Relaxed point defects in HfO2 (P21/c)

Each is one defect in a periodic cell, named by the atoms that it adds and removes. Nearby atoms may have rearranged, and its site needn't be the most stable one. Unless it was free, the lattice is the bulk crystal's, which may come from another functional.

One interstitial Mn atom (Hf24MnO48, charge +3, atomic moments summing to 3.8 μB), loosely relaxed in r2SCAN:
73
Lattice="5.9795 -5.1809 -5.2321 5.9795 5.1809 -5.2321 3.3849 0 10.4436" pbc="T T T"
O 8.475 0.905 -7.014
Hf 10.135 -0.223 -6.703
Hf 7.249 -2.707 -6.341
Hf 7.283 2.382 -6.332
O 9.005 -1.742 -6.004
O 10.862 1.245 -5.31
O 6.255 -1.24 -5.16
O 11.352 -1.283 -5.107
O 6.247 3.964 -5.086
O 8.052 -3.53 -4.406
O 8.114 1.777 -4.442
Hf 9.847 -2.332 -4.107
Hf 9.885 2.714 -4.132
Hf 6.989 0.235 -3.775
Hf 12.042 0.193 -3.69
Hf 6.61 -4.977 -3.534
O 8.661 -0.854 -3.453
O 5.376 1.33 -2.776
O 5.213 -3.811 -2.66
O 10.454 1.312 -2.716
O 5.945 -1.399 -2.603
O 10.944 -1.342 -2.496
O 5.756 3.841 -2.462
O 7.592 -4.367 -1.804
Hf 4.55 -0.249 -1.754
O 7.612 0.827 -1.818
O 12.763 0.868 -1.813
O 2.557 0.829 -1.672
Hf 9.362 -0.221 -1.513
Hf 14.46 -0.212 -1.537
Hf 6.504 -2.824 -1.05
Hf 6.5 2.379 -1.082
O 8.199 3.439 -0.881
O 8.218 -1.762 -0.829
O 3.079 -1.563 -0.771
O 4.795 1.169 -0.123
O 9.992 1.258 -0.126
Mn 2.717 0.097 0.046
O 5.429 -1.287 0.056
O 10.504 -1.254 0.111
O 7.217 -3.468 0.815
O 7.159 1.74 0.785
O 12.302 1.738 0.784
Hf 8.933 -2.37 1.078
Hf 8.918 2.794 1.065
Hf 6.043 0.199 1.529
Hf 11.133 0.231 1.5
O 2.622 -0.784 1.685
O 7.75 -0.859 1.783
O 12.862 -0.845 1.813
O 7.776 4.31 1.799
O 9.628 -3.834 2.514
O 4.434 1.333 2.495
O 9.558 1.356 2.48
O 4.897 -1.34 2.693
O 10.051 -1.303 2.7
O 10.083 3.861 2.73
O 6.747 0.868 3.41
Hf 3.391 -0.18 3.713
Hf 8.469 -0.184 3.672
Hf 5.591 -2.811 4.132
Hf 5.59 2.378 4.147
O 7.309 -1.713 4.392
O 7.325 3.445 4.422
O 9.122 -3.906 5.143
O 4.023 1.242 5.117
O 9.166 1.281 5.084
O 4.508 -1.247 5.336
O 6.321 1.712 6.076
Hf 8.037 -2.381 6.243
Hf 8.01 2.803 6.292
Hf 5.141 0.18 6.744
O 6.915 -0.859 7.026

One interstitial Mn atom (Hf24MnO48, charge +1, atomic moments summing to 1.9 μB), relaxed in r2SCAN:
73
Lattice="5.9795 -5.1809 -5.2321 5.9795 5.1809 -5.2321 3.3849 0 10.4436" pbc="T T T"
O 8.458 0.861 -7.026
Hf 10.16 -0.216 -6.725
Hf 7.271 -2.784 -6.307
Hf 7.27 2.345 -6.33
O 9.014 -1.736 -6.026
O 10.854 1.259 -5.328
O 6.239 -1.261 -5.146
O 11.354 -1.242 -5.116
O 6.193 3.897 -5.101
O 8.065 -3.487 -4.409
O 8.078 1.734 -4.448
Hf 9.821 2.782 -4.166
Hf 9.824 -2.346 -4.144
Hf 6.932 0.213 -3.747
Hf 12.014 0.218 -3.703
Hf 6.702 -4.982 -3.602
O 8.636 -0.863 -3.447
O 5.359 1.334 -2.768
O 5.226 -3.812 -2.678
O 10.437 1.337 -2.734
O 5.887 -1.371 -2.563
O 10.929 -1.339 -2.507
O 5.754 3.845 -2.474
O 7.597 -4.334 -1.806
O 2.585 0.873 -1.763
O 7.624 0.85 -1.822
O 12.74 0.865 -1.809
Hf 4.411 -0.2 -1.638
Hf 9.351 -0.218 -1.532
Hf 14.449 -0.218 -1.534
Hf 6.466 -2.806 -1.077
Hf 6.487 2.384 -1.095
O 3.047 -1.695 -0.832
O 8.199 -1.743 -0.826
O 8.194 3.461 -0.842
O 4.921 1.282 -0.141
O 9.987 1.256 -0.133
Mn 2.565 0 -0.004
O 5.43 -1.272 0.066
O 10.491 -1.257 0.103
O 7.204 -3.461 0.809
O 7.203 1.737 0.794
O 12.279 1.742 0.795
Hf 8.922 -2.377 1.076
Hf 8.92 2.809 1.072
Hf 6.029 0.217 1.503
Hf 11.127 0.217 1.502
O 2.55 -0.875 1.754
O 7.737 -0.867 1.779
O 12.853 -0.852 1.792
O 7.755 4.316 1.801
O 9.593 -3.861 2.513
O 4.429 1.331 2.475
O 9.55 1.338 2.477
O 4.905 -1.321 2.689
O 10.04 -1.339 2.704
O 10.069 3.849 2.726
O 6.743 0.864 3.401
Hf 3.367 -0.191 3.693
Hf 8.464 -0.22 3.672
Hf 5.576 -2.806 4.126
Hf 5.579 2.371 4.129
O 7.294 -1.721 4.393
O 7.295 3.442 4.408
O 9.067 -3.911 5.137
O 4.007 1.245 5.104
O 9.123 1.24 5.086
O 4.512 -1.246 5.33
O 6.304 1.719 6.043
Hf 8.032 -2.376 6.28
Hf 8.011 2.795 6.298
Hf 5.151 0.191 6.741
O 6.901 -0.848 7.008

One interstitial Mn atom (Hf24MnO48, charge -1, atomic moments summing to 2 μB), loosely relaxed in r2SCAN:
73
Lattice="5.9795 -5.1809 -5.2321 5.9795 5.1809 -5.2321 3.3849 0 10.4436" pbc="T T T"
O 8.436 0.796 -7.038
Hf 10.196 -0.207 -6.766
Hf 7.292 -2.792 -6.329
Hf 7.316 2.354 -6.328
O 9.038 -1.741 -6.055
O 10.877 1.242 -5.369
O 6.225 -1.235 -5.165
O 11.366 -1.226 -5.139
O 6.193 3.914 -5.129
O 8.038 1.75 -4.457
O 7.933 -3.296 -4.307
Hf 9.772 -2.257 -4.146
Hf 6.878 0.248 -3.738
Hf 11.998 0.245 -3.727
O 8.625 -0.753 -3.46
O 5.242 -3.841 -2.728
O 5.307 1.333 -2.746
O 10.454 1.364 -2.75
O 5.842 -1.361 -2.586
O 10.921 -1.309 -2.512
O 5.753 3.833 -2.499
O 7.599 -4.391 -1.813
O 2.499 0.858 -1.774
O 7.608 0.869 -1.819
O 12.751 0.877 -1.83
Hf 4.259 -0.26 -1.557
Hf 9.338 -0.188 -1.555
Hf 14.451 -0.229 -1.551
Hf 6.472 -2.817 -1.148
Hf 6.429 2.362 -1.083
O 3.112 -1.876 -0.954
O 8.24 -1.774 -0.89
O 8.153 3.434 -0.807
O 4.841 1.282 -0.128
O 9.981 1.252 -0.135
O 5.591 -1.347 0.003
O 10.488 -1.258 0.096
O 7.228 -3.492 0.762
Mn 3.331 0.359 0.771
O 7.161 1.709 0.788
O 12.297 1.718 0.791
Hf 8.908 -2.38 1.05
Hf 3.86 -2.306 0.978
Hf 8.875 2.785 1.08
Hf 0.806 0.202 1.548
Hf 5.942 0.157 1.494
Hf 11.127 0.206 1.5
O 2.485 -0.997 1.835
O 7.727 -0.91 1.784
O 12.846 -0.866 1.766
O 7.727 4.302 1.797
O 9.559 -3.852 2.475
O 9.542 1.321 2.47
O 4.387 1.37 2.486
O 10.045 -1.351 2.697
O 10.041 3.839 2.719
O 4.934 -1.33 2.767
O 6.727 0.86 3.397
Hf 3.346 -0.25 3.73
Hf 8.451 -0.221 3.656
Hf 5.574 -2.817 4.126
Hf 5.569 2.368 4.117
O 7.292 -1.726 4.398
O 7.283 3.449 4.394
O 9.105 -3.926 5.074
O 4.016 1.224 5.098
O 9.092 1.253 5.081
O 4.476 -1.276 5.355
O 6.3 1.725 6.026
Hf 8.052 -2.363 6.278
Hf 8.027 2.793 6.291
Hf 5.143 0.2 6.753
O 6.861 -0.868 6.983

One interstitial Mn atom (Hf24MnO48, charge -3), loosely relaxed in r2SCAN:
73
Lattice="5.9795 -5.1809 -5.2321 5.9795 5.1809 -5.2321 3.3849 0 10.4436" pbc="T T T"
O 8.541 0.981 -7.225
Hf 10.088 -0.246 -6.687
Hf 7.313 -2.863 -6.338
O 9.136 -2.004 -6.289
Hf 7.346 2.323 -6.274
O 10.778 1.285 -5.311
O 11.586 -1.357 -5.222
O 6.181 -1.337 -5.155
O 6.228 3.928 -5.14
O 8.028 -3.452 -4.472
Hf 9.827 -2.257 -4.295
O 7.963 1.95 -4.271
Mn 9.31 0.386 -4.226
Hf 11.908 0.123 -3.727
Hf 6.916 0.167 -3.75
O 8.442 -1.123 -3.303
O 5.312 -3.857 -2.725
O 5.249 1.328 -2.734
O 10.408 1.405 -2.717
O 5.811 3.838 -2.562
O 5.756 -1.371 -2.497
O 11.012 -1.38 -2.457
O 7.613 -4.32 -1.806
O 2.447 0.733 -1.798
O 7.575 0.779 -1.776
O 12.737 0.841 -1.841
Hf 14.442 -0.266 -1.569
Hf 9.328 -0.246 -1.632
Hf 4.254 -0.213 -1.548
Hf 6.459 2.358 -1.166
Hf 6.428 -2.829 -1.069
O 8.248 3.397 -0.89
O 8.146 -1.767 -0.783
O 3.085 -1.736 -0.806
O 4.906 1.227 -0.133
O 10.002 1.228 -0.126
O 10.474 -1.31 0.098
O 5.411 -1.23 0.102
O 12.318 1.693 0.72
O 7.164 -3.494 0.796
O 7.228 1.691 0.773
Hf 8.872 -2.391 1.061
Hf 3.813 -2.253 1.106
Hf 8.923 2.768 1.054
Hf 0.877 0.234 1.516
Hf 11.122 0.199 1.463
Hf 6.021 0.255 1.512
O 12.82 -0.89 1.745
O 7.726 -0.89 1.805
O 2.647 -0.745 1.786
O 7.754 4.251 1.785
O 9.551 -3.877 2.473
O 9.544 1.286 2.473
O 4.474 1.355 2.488
O 10.058 -1.352 2.707
O 4.952 -1.289 2.728
O 10.058 3.78 2.718
O 6.783 0.866 3.408
Hf 3.36 -0.194 3.683
Hf 8.494 -0.239 3.686
Hf 5.587 -2.83 4.112
Hf 5.573 2.348 4.137
O 7.282 -1.73 4.384
O 7.306 3.427 4.414
O 9.086 -3.967 5.082
O 4 1.227 5.108
O 9.105 1.246 5.078
O 4.519 -1.275 5.335
O 6.317 1.686 6.044
Hf 8.045 -2.403 6.296
Hf 8.051 2.806 6.319
Hf 5.15 0.178 6.746
O 6.866 -0.9 6.997

One interstitial Mn atom (Hf24MnO48, charge +5, atomic moments summing to 2.1 μB), loosely relaxed in r2SCAN:
73
Lattice="5.9795 -5.1809 -5.2321 5.9795 5.1809 -5.2321 3.3849 0 10.4436" pbc="T T T"
O 8.46 0.91 -7.019
Hf 10.113 -0.229 -6.711
Hf 7.279 2.398 -6.334
O 8.985 -1.756 -6.006
O 10.862 1.219 -5.304
O 6.233 -1.227 -5.179
O 11.325 -1.346 -5.128
O 6.288 4.005 -5.121
O 8.025 -3.551 -4.415
O 8.111 1.798 -4.446
Hf 9.817 -2.322 -4.083
Hf 9.891 2.706 -4.143
Hf 6.986 0.248 -3.783
Hf 12.014 0.168 -3.699
Hf 6.586 -4.964 -3.546
O 8.644 -0.852 -3.462
O 5.195 -3.812 -2.663
O 5.35 1.33 -2.724
O 10.451 1.316 -2.713
O 5.949 -1.414 -2.633
O 10.934 -1.325 -2.501
O 5.749 3.852 -2.492
O 7.586 -4.378 -1.811
Hf 4.54 -0.303 -1.805
O 7.617 0.837 -1.842
O 12.768 0.885 -1.833
O 2.489 0.805 -1.654
Hf 14.481 -0.201 -1.552
Hf 9.351 -0.217 -1.514
Hf 6.5 -2.828 -1.052
Hf 6.563 2.437 -1.143
O 8.217 3.437 -0.918
O 8.215 -1.766 -0.83
O 3.088 -1.518 -0.76
O 9.959 1.255 -0.118
O 5.469 -1.319 0.044
Mn 2.786 0.156 0.044
O 4.441 0.963 -0.004
O 10.502 -1.256 0.103
O 7.037 1.713 0.725
O 7.235 -3.507 0.808
O 12.289 1.719 0.757
Hf 8.939 -2.373 1.073
Hf 8.902 2.776 1.065
Hf 11.115 0.224 1.5
O 2.647 -0.74 1.638
Hf 6.021 0.149 1.566
O 7.732 -0.878 1.798
O 12.844 -0.852 1.804
O 7.745 4.277 1.793
O 9.615 -3.838 2.503
O 4.436 1.358 2.538
O 9.526 1.355 2.481
O 4.876 -1.332 2.691
O 10.038 -1.299 2.686
O 10.068 3.852 2.703
O 6.752 0.876 3.414
Hf 8.48 -0.171 3.679
Hf 3.401 -0.142 3.711
Hf 5.552 -2.81 4.13
Hf 10.608 -2.692 4.087
Hf 5.578 2.398 4.152
O 7.273 -1.7 4.375
O 7.327 3.466 4.421
O 9.097 -3.888 5.131
O 4.032 1.245 5.129
O 9.162 1.308 5.097
O 4.476 -1.258 5.336
O 6.329 1.707 6.082
Hf 8.029 -2.402 6.216
Hf 8.007 2.799 6.292
Hf 5.118 0.172 6.73
O 6.893 -0.88 7.009

One interstitial Mn atom (Hf24MnO48, charge -2, atomic moments summing to 1 μB), loosely relaxed in r2SCAN:
73
Lattice="5.9795 -5.1809 -5.2321 5.9795 5.1809 -5.2321 3.3849 0 10.4436" pbc="T T T"
O 8.465 0.848 -7.036
Hf 10.188 -0.27 -6.72
Hf 7.312 -2.857 -6.337
Hf 7.306 2.37 -6.33
O 9.105 -1.946 -6.235
O 10.806 1.278 -5.333
O 11.58 -1.351 -5.229
O 6.235 3.927 -5.151
O 6.207 -1.296 -5.145
O 8.035 -3.46 -4.468
Hf 9.829 -2.279 -4.275
Mn 9.349 0.381 -4.268
O 7.958 1.866 -4.343
Hf 11.931 0.136 -3.719
Hf 6.828 0.176 -3.701
O 8.426 -1.08 -3.35
O 5.304 -3.86 -2.725
O 5.246 1.328 -2.731
O 10.423 1.403 -2.719
O 5.823 3.822 -2.568
O 5.754 -1.366 -2.497
O 10.993 -1.38 -2.466
O 7.614 -4.324 -1.815
O 2.455 0.759 -1.805
O 7.593 0.793 -1.813
O 12.733 0.845 -1.821
Hf 9.346 -0.248 -1.618
Hf 14.439 -0.246 -1.574
Hf 4.234 -0.218 -1.539
Hf 6.467 2.354 -1.151
Hf 6.443 -2.825 -1.07
O 8.244 3.395 -0.89
O 8.156 -1.759 -0.795
O 3.071 -1.749 -0.828
O 4.901 1.232 -0.137
O 10.004 1.222 -0.123
O 10.487 -1.3 0.11
O 5.399 -1.234 0.095
O 7.172 -3.49 0.793
O 7.226 1.684 0.766
O 12.294 1.71 0.794
Hf 8.918 2.773 1.044
Hf 8.879 -2.388 1.06
Hf 3.81 -2.274 1.09
Hf 0.892 0.235 1.511
Hf 6.017 0.243 1.509
Hf 11.121 0.182 1.498
O 7.724 -0.891 1.803
O 12.842 -0.877 1.757
O 2.634 -0.781 1.784
O 7.748 4.252 1.788
O 9.549 -3.873 2.47
O 4.47 1.348 2.483
O 9.553 1.31 2.472
O 10.045 -1.355 2.708
O 4.951 -1.299 2.728
O 10.058 3.809 2.699
O 6.78 0.865 3.405
Hf 3.366 -0.199 3.677
Hf 8.479 -0.242 3.68
Hf 5.578 -2.827 4.127
Hf 5.576 2.348 4.133
O 7.29 -1.74 4.401
O 7.311 3.431 4.407
O 9.088 -3.953 5.087
O 4.006 1.232 5.102
O 9.117 1.237 5.069
O 4.516 -1.27 5.33
O 6.327 1.697 6.037
Hf 8.041 -2.402 6.298
Hf 8.051 2.81 6.298
Hf 5.15 0.191 6.734
O 6.871 -0.886 6.996

One interstitial Mn atom (Hf24MnO48, atomic moments summing to 2.9 μB), loosely relaxed in r2SCAN:
73
Lattice="5.9795 -5.1809 -5.2321 5.9795 5.1809 -5.2321 3.3849 0 10.4436" pbc="T T T"
O 8.449 0.824 -7.034
Hf 10.169 -0.216 -6.721
Hf 7.285 -2.8 -6.302
Hf 7.291 2.338 -6.342
O 9.017 -1.725 -6.018
O 10.862 1.246 -5.323
O 6.235 -1.249 -5.148
O 11.353 -1.245 -5.108
O 6.225 3.901 -5.104
O 8.075 1.725 -4.463
O 8.036 -3.429 -4.375
Hf 9.807 2.819 -4.188
Hf 9.796 -2.352 -4.14
Hf 6.922 0.218 -3.747
Hf 12.006 0.224 -3.7
Hf 6.738 -4.983 -3.572
O 8.64 -0.835 -3.443
O 5.363 1.342 -2.773
O 5.226 -3.809 -2.672
O 10.441 1.349 -2.731
O 5.885 -1.363 -2.567
O 10.924 -1.337 -2.506
O 5.742 3.843 -2.462
O 2.597 0.95 -1.87
O 7.606 -4.321 -1.78
O 7.628 0.864 -1.82
O 12.741 0.868 -1.805
Hf 4.375 -0.199 -1.633
Hf 9.349 -0.209 -1.535
Hf 14.461 -0.209 -1.531
Hf 6.452 -2.798 -1.077
Hf 6.476 2.383 -1.086
O 3.098 -1.794 -0.905
O 8.201 -1.738 -0.83
O 8.171 3.469 -0.786
O 4.911 1.291 -0.141
O 9.985 1.258 -0.131
Mn 2.538 -0.06 -0.012
O 5.468 -1.278 0.06
O 10.495 -1.256 0.099
O 7.205 -3.461 0.813
O 7.198 1.728 0.804
O 12.281 1.742 0.798
Hf 8.919 -2.375 1.072
Hf 8.913 2.813 1.083
Hf 6.01 0.208 1.495
Hf 11.131 0.211 1.499
O 7.736 -0.867 1.778
O 12.855 -0.86 1.785
O 7.749 4.315 1.813
O 2.502 -0.961 1.884
O 9.571 -3.863 2.507
O 4.421 1.326 2.478
O 9.554 1.335 2.476
O 4.923 -1.314 2.695
O 10.037 -1.345 2.699
O 10.076 3.854 2.724
O 6.747 0.867 3.391
Hf 3.36 -0.219 3.699
Hf 8.466 -0.223 3.669
Hf 5.575 -2.804 4.125
Hf 5.585 2.369 4.12
O 7.295 -1.722 4.391
O 7.306 3.451 4.402
O 9.061 -3.908 5.14
O 9.122 1.242 5.078
O 4.015 1.253 5.107
O 4.507 -1.251 5.328
O 6.328 1.72 5.998
Hf 8.041 -2.374 6.285
Hf 8.028 2.8 6.289
Hf 5.16 0.22 6.734
O 6.897 -0.845 6.987

One interstitial Mn atom (Hf24MnO48, charge +2, atomic moments summing to 2.9 μB), loosely relaxed in r2SCAN:
73
Lattice="5.9795 -5.1809 -5.2321 5.9795 5.1809 -5.2321 3.3849 0 10.4436" pbc="T T T"
O 8.474 0.875 -7.017
Hf 10.163 -0.218 -6.72
Hf 7.259 -2.717 -6.329
Hf 7.279 2.351 -6.328
O 9.023 -1.744 -6.028
O 10.862 1.26 -5.321
O 6.257 -1.255 -5.141
O 11.362 -1.249 -5.115
O 6.227 3.924 -5.097
O 8.08 -3.512 -4.42
O 8.097 1.748 -4.434
Hf 9.842 -2.348 -4.135
Hf 9.861 2.722 -4.133
Hf 6.959 0.221 -3.742
Hf 12.038 0.202 -3.696
Hf 6.673 -4.971 -3.574
O 8.649 -0.869 -3.447
O 5.368 1.337 -2.76
O 5.231 -3.805 -2.672
O 10.455 1.314 -2.723
O 5.909 -1.371 -2.559
O 10.944 -1.344 -2.501
O 5.772 3.847 -2.471
O 7.606 -4.342 -1.806
O 7.635 0.847 -1.818
O 12.76 0.865 -1.807
Hf 4.468 -0.204 -1.656
O 2.54 0.828 -1.698
Hf 9.365 -0.222 -1.522
Hf 14.459 -0.217 -1.533
Hf 6.486 -2.81 -1.065
Hf 6.502 2.384 -1.084
O 8.212 3.459 -0.859
O 3.057 -1.659 -0.807
O 8.205 -1.745 -0.821
O 4.912 1.262 -0.132
O 10.005 1.259 -0.128
Mn 2.58 0.005 0.001
O 5.403 -1.265 0.077
O 10.501 -1.256 0.109
O 7.21 -3.458 0.814
O 7.209 1.743 0.797
O 12.302 1.746 0.799
Hf 8.928 -2.369 1.078
Hf 8.935 2.805 1.07
Hf 6.047 0.221 1.513
Hf 11.14 0.226 1.503
O 2.621 -0.822 1.699
O 7.745 -0.862 1.786
O 12.867 -0.846 1.8
O 7.777 4.318 1.8
O 9.617 -3.836 2.512
O 4.443 1.329 2.483
O 9.561 1.347 2.482
O 4.91 -1.34 2.7
O 10.05 -1.31 2.704
O 10.082 3.855 2.731
O 6.749 0.867 3.412
Hf 3.393 -0.182 3.703
Hf 8.468 -0.198 3.676
Hf 5.598 -2.809 4.134
Hf 5.591 2.38 4.143
O 7.315 -1.718 4.4
O 7.317 3.443 4.416
O 9.122 -3.912 5.134
O 4.02 1.246 5.11
O 9.145 1.253 5.095
O 4.527 -1.242 5.335
O 6.315 1.723 6.07
Hf 8.041 -2.368 6.278
Hf 8.023 2.801 6.299
Hf 5.152 0.186 6.742
O 6.919 -0.837 7.022

One interstitial Mn atom (Hf24MnO48, charge +4, atomic moments summing to 2.9 μB), loosely relaxed in r2SCAN:
73
Lattice="5.9795 -5.1809 -5.2321 5.9795 5.1809 -5.2321 3.3849 0 10.4436" pbc="T T T"
O 8.468 0.906 -7.002
Hf 10.123 -0.232 -6.704
Hf 7.283 2.395 -6.331
O 9.001 -1.767 -6.005
O 10.872 1.219 -5.304
O 6.254 -1.222 -5.167
O 11.338 -1.343 -5.13
O 6.349 4.032 -5.121
O 8.029 -3.55 -4.414
O 8.123 1.802 -4.436
Hf 9.831 -2.324 -4.085
Hf 9.907 2.706 -4.133
Hf 6.999 0.249 -3.773
Hf 12.043 0.182 -3.692
Hf 6.597 -4.949 -3.531
O 8.659 -0.853 -3.459
O 5.206 -3.803 -2.652
O 5.364 1.336 -2.714
O 10.46 1.316 -2.712
O 5.962 -1.408 -2.624
O 10.95 -1.33 -2.498
O 5.766 3.855 -2.489
O 7.607 -4.371 -1.816
Hf 4.552 -0.296 -1.798
O 7.633 0.836 -1.838
O 12.765 0.865 -1.823
O 2.496 0.796 -1.653
Hf 14.473 -0.195 -1.552
Hf 9.372 -0.218 -1.51
Hf 6.588 2.441 -1.139
Hf 6.517 -2.829 -1.043
O 8.237 3.441 -0.92
O 8.232 -1.764 -0.831
O 3.099 -1.529 -0.757
O 9.975 1.259 -0.117
O 5.473 -1.312 0.047
Mn 2.767 0.131 0.043
O 4.434 0.954 0.003
O 10.519 -1.25 0.109
O 7.044 1.724 0.722
O 7.237 -3.487 0.808
O 12.293 1.739 0.782
Hf 8.937 -2.368 1.075
Hf 8.917 2.782 1.071
Hf 11.133 0.232 1.505
Hf 6.046 0.157 1.573
O 2.671 -0.742 1.653
O 7.754 -0.86 1.797
O 12.864 -0.838 1.815
O 7.764 4.283 1.79
O 9.622 -3.838 2.507
O 4.451 1.36 2.536
O 9.542 1.358 2.487
O 4.901 -1.334 2.698
O 10.05 -1.299 2.694
O 10.078 3.849 2.703
O 6.759 0.876 3.418
Hf 8.478 -0.177 3.685
Hf 3.423 -0.138 3.713
Hf 5.592 -2.817 4.134
Hf 10.616 -2.691 4.092
Hf 5.608 2.4 4.156
O 7.299 -1.704 4.39
O 7.369 3.45 4.439
O 9.102 -3.883 5.137
O 4.052 1.252 5.129
O 9.174 1.311 5.11
O 4.487 -1.251 5.339
O 6.337 1.719 6.102
Hf 8.034 -2.389 6.224
Hf 8.007 2.803 6.3
Hf 5.127 0.175 6.734
O 6.904 -0.867 7.024
